Relaxed structures from a DFT study of Al(CH2CHCH2)(N(CH3)2)2 adsorbed on Al/Rh-terminated RhAl(110)

They can include metastable forms and reference structures, such as a clean host or a free molecule. Learned potentials proposed many of the starting structures, and made any amorphous part.

A slab (Al57C7H17N2Rh56), relaxed in rev-vdW-DF2 with the first 56 atoms held:
139
Lattice="14.6469 0 0 -4.8823 12.0831 0 0 0 25" pbc="T T F"
Al 3.662 0 6
Al 10.985 0 6
Rh 1.221 0.863 6
Rh 8.544 0.863 6
Al 6.103 1.726 6
Al 13.426 1.726 6
Rh 3.662 2.589 6
Rh 10.985 2.589 6
Al 1.221 3.452 6
Al 8.544 3.452 6
Rh -1.221 4.315 6
Rh 6.103 4.315 6
Al 3.662 5.178 6
Al 10.985 5.178 6
Rh 1.221 6.042 6
Rh 8.544 6.042 6
Al -1.221 6.905 6
Al 6.103 6.905 6
Rh 3.662 7.768 6
Rh 10.985 7.768 6
Al 1.221 8.631 6
Al 8.544 8.631 6
Rh -1.221 9.494 6
Rh 6.103 9.494 6
Al -3.662 10.357 6
Al 3.662 10.357 6
Rh 1.221 11.22 6
Rh 8.544 11.22 6
Al 0 0 8.114
Al 7.323 0 8.114
Rh 4.882 0.863 8.114
Rh 12.206 0.863 8.114
Al 2.441 1.726 8.114
Al 9.765 1.726 8.114
Rh 0 2.589 8.114
Rh 7.323 2.589 8.114
Al 4.882 3.452 8.114
Al 12.206 3.452 8.114
Rh 2.441 4.315 8.114
Rh 9.765 4.315 8.114
Al 0 5.178 8.114
Al 7.323 5.178 8.114
Rh -2.441 6.042 8.114
Rh 4.882 6.042 8.114
Al 2.441 6.905 8.114
Al 9.765 6.905 8.114
Rh 0 7.768 8.114
Rh 7.323 7.768 8.114
Al -2.441 8.631 8.114
Al 4.882 8.631 8.114
Rh 2.441 9.494 8.114
Rh 9.765 9.494 8.114
Al 0 10.357 8.114
Al 7.323 10.357 8.114
Rh -2.441 11.22 8.114
Rh 4.882 11.22 8.114
Al 3.655 0.003 10.238
Al 10.988 0.006 10.24
Rh 1.219 0.858 10.173
Rh 8.54 0.861 10.185
Al 6.101 1.729 10.241
Al 13.421 1.737 10.245
Rh 3.662 2.584 10.181
Rh 10.991 2.589 10.18
Al 1.21 3.447 10.236
Al 8.543 3.455 10.228
Rh -1.223 4.317 10.162
Rh 6.101 4.317 10.187
Al 3.665 5.172 10.24
Al 10.96 5.162 10.209
Rh 1.209 6.069 10.204
Rh 8.543 6.053 10.179
Al -1.19 6.92 10.235
Al 6.112 6.909 10.245
Rh 3.662 7.77 10.186
Rh 10.987 7.761 10.162
Al 8.556 8.625 10.246
Rh -1.199 9.467 10.204
Rh 6.103 9.496 10.183
Al -3.667 10.349 10.234
Al 3.668 10.359 10.244
Rh 1.221 11.217 10.183
Rh 8.54 11.224 10.173
Al 1.218 8.629 10.269
Rh 4.879 0.872 12.248
Rh 12.206 0.886 12.248
Rh -0.019 2.584 12.242
Rh 7.327 2.599 12.242
Rh 2.43 4.308 12.235
Rh 9.769 4.331 12.212
Rh 4.886 6.045 12.25
Rh 12.184 6.018 12.173
Rh 2.45 9.503 12.247
Rh 9.761 9.479 12.239
Rh -2.448 11.214 12.234
Rh 7.358 7.768 12.255
Rh 4.89 11.224 12.251
Al 7.33 0.017 12.412
Al 2.422 1.72 12.412
Al 9.784 1.748 12.378
Al 4.877 3.459 12.419
Al -0.039 5.146 12.364
Al 7.35 5.2 12.393
Al 2.458 6.868 12.366
Al -2.475 8.601 12.354
Al 4.915 8.629 12.412
Al -0.023 10.393 12.354
Al 7.334 10.373 12.407
Al 9.757 12.074 12.403
Rh 0.017 7.78 12.461
Al 12.207 3.464 12.851
Al 9.803 6.916 12.876
Al 11.904 5.791 14.569
C 0.816 7.883 14.607
H 1.353 8.839 14.63
H 9.982 3.366 14.945
N 12.057 3.831 14.888
N 10.163 6.701 14.909
H 1.42 7.02 14.909
C -0.548 7.86 14.912
H -1.06 8.829 14.947
H -0.469 3.823 15.138
H 8.815 5.063 15.079
H 11.169 8.576 15.104
H 11.051 2.045 15.465
C 10.905 3.14 15.501
H 9.444 8.613 15.517
H 13.369 2.308 15.581
C -1.37 3.408 15.614
C 9.058 6.001 15.596
H 8.149 6.629 15.59
C -1.243 6.723 15.57
C 10.362 8.003 15.585
H -0.505 5.939 15.809
H -1.654 7.089 16.53
H 10.773 3.438 16.557
H 9.318 5.775 16.646
H -1.401 3.73 16.67
H 10.617 7.862 16.651

A slab (Al57C7H17N2Rh56), relaxed in rev-vdW-DF2 with the first 56 atoms held:
139
Lattice="14.6469 0 0 -4.8823 12.0831 0 0 0 25" pbc="T T F"
Al 3.662 0 6
Al 10.985 0 6
Rh 1.221 0.863 6
Rh 8.544 0.863 6
Al 6.103 1.726 6
Al 13.426 1.726 6
Rh 3.662 2.589 6
Rh 10.985 2.589 6
Al 1.221 3.452 6
Al 8.544 3.452 6
Rh -1.221 4.315 6
Rh 6.103 4.315 6
Al 3.662 5.178 6
Al 10.985 5.178 6
Rh 1.221 6.042 6
Rh 8.544 6.042 6
Al -1.221 6.905 6
Al 6.103 6.905 6
Rh 3.662 7.768 6
Rh 10.985 7.768 6
Al 1.221 8.631 6
Al 8.544 8.631 6
Rh -1.221 9.494 6
Rh 6.103 9.494 6
Al -3.662 10.357 6
Al 3.662 10.357 6
Rh 1.221 11.22 6
Rh 8.544 11.22 6
Al 0 0 8.114
Al 7.323 0 8.114
Rh 4.882 0.863 8.114
Rh 12.206 0.863 8.114
Al 2.441 1.726 8.114
Al 9.765 1.726 8.114
Rh 0 2.589 8.114
Rh 7.323 2.589 8.114
Al 4.882 3.452 8.114
Al 12.206 3.452 8.114
Rh 2.441 4.315 8.114
Rh 9.765 4.315 8.114
Al 0 5.178 8.114
Al 7.323 5.178 8.114
Rh -2.441 6.042 8.114
Rh 4.882 6.042 8.114
Al 2.441 6.905 8.114
Al 9.765 6.905 8.114
Rh 0 7.768 8.114
Rh 7.323 7.768 8.114
Al -2.441 8.631 8.114
Al 4.882 8.631 8.114
Rh 2.441 9.494 8.114
Rh 9.765 9.494 8.114
Al 0 10.357 8.114
Al 7.323 10.357 8.114
Rh -2.441 11.22 8.114
Rh 4.882 11.22 8.114
Rh 1.206 0.882 10.19
Rh 8.545 0.87 10.18
Al 6.107 1.728 10.235
Rh 3.64 2.628 10.198
Rh 10.983 2.591 10.174
Al 8.54 3.45 10.237
Rh -1.22 4.31 10.225
Rh 6.102 4.319 10.174
Rh 1.245 6.013 10.192
Rh 8.543 6.035 10.175
Al 6.103 6.904 10.237
Rh 11.002 7.736 10.203
Rh 3.664 7.768 10.174
Al 1.23 8.647 10.227
Al 8.536 8.629 10.232
Rh -1.221 9.496 10.171
Rh 6.101 9.49 10.179
Al -3.666 10.352 10.228
Al 3.665 10.363 10.239
Rh 1.224 11.224 10.178
Rh 8.534 11.222 10.168
Al -1.213 12.081 10.233
Al 6.095 12.08 10.236
Al 13.427 1.721 10.25
Al 1.219 3.445 10.311
Al 3.66 5.18 10.267
Al 10.982 5.18 10.267
Al -1.222 6.915 10.254
Rh 4.889 0.875 12.233
Rh 12.193 0.853 12.238
Rh 7.324 2.591 12.248
Rh 9.746 4.307 12.25
Rh 4.886 6.05 12.246
Rh 0.03 7.809 12.221
Rh 7.314 7.764 12.245
Rh 2.451 9.517 12.245
Rh 9.753 9.48 12.228
Rh -2.444 11.216 12.232
Rh 4.884 11.222 12.246
Al 2.476 1.696 12.316
Al 12.171 3.434 12.333
Al -0.015 5.244 12.272
Al 9.754 12.021 12.344
Al 7.329 0.009 12.437
Al 9.747 1.713 12.431
Rh -0.022 2.546 12.427
Al 4.919 3.452 12.366
Al 7.319 5.18 12.426
Rh -2.419 6.053 12.425
Al 9.727 6.909 12.366
Al 2.457 6.964 12.36
Al 4.883 8.647 12.431
Al -2.449 8.661 12.365
Al 7.31 10.342 12.427
Al 0.011 10.385 12.428
Rh 2.435 4.345 12.476
Al 0.727 3.898 14.484
C -2.676 6.692 14.539
C -1.974 5.463 14.589
N 0.091 2.165 14.827
N 2.536 4.336 14.814
H 12.036 4.597 14.801
H 10.91 6.706 14.807
H -2.134 7.599 14.826
H 1.919 1.054 14.86
H 3.436 2.402 14.965
H -0.064 6.334 15.014
H 2.091 6.417 15.024
H 0.467 0.091 15.149
H 12.933 1.07 15.128
C -0.556 5.349 15.102
H 12.739 2.833 15.157
H 3.817 5.999 15.176
C 0.93 1.078 15.336
H 4.531 3.761 15.274
C 13.409 2.016 15.444
C 3.495 3.4 15.417
C 2.792 5.662 15.409
H -0.626 5.139 16.194
H 1.067 1.18 16.431
H 13.5 2.006 16.549
H 3.319 3.311 16.507
H 2.681 5.616 16.51

A slab (Al57C7H17N2Rh56), relaxed in rev-vdW-DF2 with the first 56 atoms held:
139
Lattice="14.6469 0 0 -4.8823 12.0831 0 0 0 25" pbc="T T F"
Al 3.662 0 6
Al 10.985 0 6
Rh 1.221 0.863 6
Rh 8.544 0.863 6
Al 6.103 1.726 6
Al 13.426 1.726 6
Rh 3.662 2.589 6
Rh 10.985 2.589 6
Al 1.221 3.452 6
Al 8.544 3.452 6
Rh -1.221 4.315 6
Rh 6.103 4.315 6
Al 3.662 5.178 6
Al 10.985 5.178 6
Rh 1.221 6.042 6
Rh 8.544 6.042 6
Al -1.221 6.905 6
Al 6.103 6.905 6
Rh 3.662 7.768 6
Rh 10.985 7.768 6
Al 1.221 8.631 6
Al 8.544 8.631 6
Rh -1.221 9.494 6
Rh 6.103 9.494 6
Al -3.662 10.357 6
Al 3.662 10.357 6
Rh 1.221 11.22 6
Rh 8.544 11.22 6
Al 0 0 8.114
Al 7.323 0 8.114
Rh 4.882 0.863 8.114
Rh 12.206 0.863 8.114
Al 2.441 1.726 8.114
Al 9.765 1.726 8.114
Rh 0 2.589 8.114
Rh 7.323 2.589 8.114
Al 4.882 3.452 8.114
Al 12.206 3.452 8.114
Rh 2.441 4.315 8.114
Rh 9.765 4.315 8.114
Al 0 5.178 8.114
Al 7.323 5.178 8.114
Rh -2.441 6.042 8.114
Rh 4.882 6.042 8.114
Al 2.441 6.905 8.114
Al 9.765 6.905 8.114
Rh 0 7.768 8.114
Rh 7.323 7.768 8.114
Al -2.441 8.631 8.114
Al 4.882 8.631 8.114
Rh 2.441 9.494 8.114
Rh 9.765 9.494 8.114
Al 0 10.357 8.114
Al 7.323 10.357 8.114
Rh -2.441 11.22 8.114
Rh 4.882 11.22 8.114
Al 3.66 0.001 10.24
Rh 1.226 0.856 10.171
Rh 8.537 0.86 10.177
Al 6.096 1.727 10.236
Al 13.424 1.74 10.239
Rh 3.66 2.588 10.177
Rh 10.988 2.594 10.204
Al 1.21 3.462 10.24
Al 8.54 3.453 10.231
Rh -1.226 4.321 10.198
Rh 6.1 4.315 10.182
Al 3.662 5.179 10.234
Al 10.981 5.165 10.235
Rh 1.214 6.041 10.202
Rh 8.545 6.049 10.185
Al -1.206 6.898 10.232
Al 6.107 6.904 10.239
Rh 3.669 7.77 10.18
Rh 10.986 7.761 10.176
Al 1.226 8.632 10.229
Al 8.552 8.627 10.238
Rh -1.222 9.499 10.176
Rh 6.105 9.494 10.18
Al -3.66 10.353 10.236
Al 3.663 10.357 10.236
Rh 1.22 11.221 10.182
Rh 8.546 11.219 10.173
Al 6.098 12.082 10.227
Rh 12.198 0.844 12.224
Rh 4.879 0.868 12.246
Rh 0.002 2.603 12.227
Rh 7.313 2.585 12.236
Rh 2.446 4.32 12.235
Rh 9.742 4.335 12.23
Rh 4.888 6.042 12.246
Rh -0.005 7.794 12.223
Rh 7.332 7.767 12.239
Rh 2.447 9.498 12.238
Rh 9.764 9.501 12.238
Rh -2.442 11.216 12.247
Rh 4.878 11.213 12.242
Rh 12.201 6.034 12.255
Al 0.003 0.015 12.383
Al 7.32 0 12.419
Al 2.436 1.728 12.4
Al 9.755 1.712 12.355
Al 4.873 3.457 12.423
Al 7.318 5.183 12.402
Al 2.457 6.901 12.369
Al -2.45 8.605 12.382
Al 4.89 8.628 12.421
Al -0.003 10.373 12.401
Al 7.315 10.359 12.395
Al 9.81 6.912 12.542
Al 12.196 3.416 12.7
Al 0.024 5.194 12.757
H 9.978 4.163 14.648
Al -2.093 5.421 14.632
H -0.262 7.607 14.639
N 12.016 3.524 14.748
N -0.122 5.476 14.802
H -0.889 2.337 15.027
H 10.203 2.45 15.095
H 1.346 6.998 15.126
H 8.557 7.964 15.144
H 10.222 8.789 15.061
H 0.601 3.512 15.198
C 10.62 3.465 15.224
C 0.26 6.836 15.242
C 9.64 7.882 15.254
H 12.238 1.529 15.428
C 12.774 2.493 15.486
C 0.671 4.524 15.61
H 1.737 4.812 15.577
C 10.203 6.774 15.801
H 9.524 5.948 16.041
C 11.628 6.543 16.059
H -2.454 7.488 16.105
H 10.553 3.727 16.297
H 0.005 6.996 16.306
H 12.899 2.76 16.551
H 0.346 4.516 16.666
H 11.782 5.987 17.002

A slab (Al57C7H17N2Rh56), relaxed in rev-vdW-DF2 with the first 56 atoms held:
139
Lattice="14.6469 0 0 -4.8823 12.0831 0 0 0 25" pbc="T T F"
Al 3.662 0 6
Al 10.985 0 6
Rh 1.221 0.863 6
Rh 8.544 0.863 6
Al 6.103 1.726 6
Al 13.426 1.726 6
Rh 3.662 2.589 6
Rh 10.985 2.589 6
Al 1.221 3.452 6
Al 8.544 3.452 6
Rh -1.221 4.315 6
Rh 6.103 4.315 6
Al 3.662 5.178 6
Al 10.985 5.178 6
Rh 1.221 6.042 6
Rh 8.544 6.042 6
Al -1.221 6.905 6
Al 6.103 6.905 6
Rh 3.662 7.768 6
Rh 10.985 7.768 6
Al 1.221 8.631 6
Al 8.544 8.631 6
Rh -1.221 9.494 6
Rh 6.103 9.494 6
Al -3.662 10.357 6
Al 3.662 10.357 6
Rh 1.221 11.22 6
Rh 8.544 11.22 6
Al 0 0 8.114
Al 7.323 0 8.114
Rh 4.882 0.863 8.114
Rh 12.206 0.863 8.114
Al 2.441 1.726 8.114
Al 9.765 1.726 8.114
Rh 0 2.589 8.114
Rh 7.323 2.589 8.114
Al 4.882 3.452 8.114
Al 12.206 3.452 8.114
Rh 2.441 4.315 8.114
Rh 9.765 4.315 8.114
Al 0 5.178 8.114
Al 7.323 5.178 8.114
Rh -2.441 6.042 8.114
Rh 4.882 6.042 8.114
Al 2.441 6.905 8.114
Al 9.765 6.905 8.114
Rh 0 7.768 8.114
Rh 7.323 7.768 8.114
Al -2.441 8.631 8.114
Al 4.882 8.631 8.114
Rh 2.441 9.494 8.114
Rh 9.765 9.494 8.114
Al 0 10.357 8.114
Al 7.323 10.357 8.114
Rh -2.441 11.22 8.114
Rh 4.882 11.22 8.114
Al 3.66 0.005 10.236
Rh 1.218 0.864 10.184
Rh 8.54 0.869 10.167
Al 6.084 1.725 10.233
Al 13.427 1.72 10.237
Rh 3.667 2.594 10.193
Rh 10.966 2.617 10.205
Al 1.223 3.452 10.236
Rh -1.22 4.316 10.179
Rh 6.104 4.303 10.184
Al 3.669 5.171 10.241
Rh 1.218 6.044 10.177
Rh 8.566 6.012 10.207
Al -1.213 6.91 10.236
Al 6.102 6.904 10.227
Rh 3.656 7.772 10.173
Rh 10.987 7.767 10.178
Al 1.22 8.632 10.239
Al 8.541 8.633 10.236
Rh -1.222 9.495 10.182
Rh 6.098 9.497 10.175
Al -3.663 10.358 10.239
Al 3.662 10.359 10.238
Rh 1.223 11.217 10.176
Rh 8.547 11.213 10.178
Al 6.102 12.08 10.235
Al 8.554 3.458 10.268
Al 10.989 5.181 10.263
Rh 4.883 0.863 12.236
Rh 12.197 0.858 12.232
Rh -0.003 2.59 12.246
Rh 2.446 4.314 12.234
Rh 4.883 6.044 12.224
Rh -2.415 6.059 12.237
Rh 0.006 7.772 12.248
Rh 7.321 7.767 12.228
Rh 2.442 9.496 12.243
Rh 9.763 9.496 12.247
Rh -2.445 11.224 12.242
Rh 4.883 11.22 12.244
Rh 7.303 2.567 12.264
Al 7.329 0.002 12.4
Al 14.639 0.002 12.423
Al 2.445 1.738 12.394
Al 9.743 1.706 12.381
Al 12.229 3.431 12.364
Rh 9.79 4.341 12.427
Al 0.02 5.177 12.419
Al 7.293 5.163 12.355
Al 2.442 6.905 12.398
Al 9.756 6.937 12.371
Al -2.438 8.643 12.419
Al 4.883 8.63 12.408
Al 0.002 10.363 12.403
Al 7.322 10.352 12.424
Al 4.871 3.462 12.824
C 10.349 3.864 14.542
C 9.432 4.934 14.619
Al 7.04 3.08 14.739
H 11.405 4.069 14.749
N 5.084 3.441 14.829
H 9.893 5.923 14.767
H 4.48 1.402 14.935
H 10.027 2.867 14.855
H 7.437 5.672 14.891
H 5.216 5.563 14.997
H 6.252 0.233 15.095
C 8.037 4.785 15.18
H 3.045 11.781 15.378
C 4.324 2.351 15.475
H 3.241 2.571 15.452
C 4.744 4.711 15.51
H 3.652 4.874 15.486
C 7.108 0.343 15.777
N 7.515 1.724 15.9
H 8.115 4.879 16.286
H 9.502 1.251 16.527
H 4.64 2.216 16.524
H 5.075 4.696 16.564
C 8.613 1.84 16.843
H 1.936 12 16.758
H 8.924 2.885 16.973
H 8.316 1.45 17.837
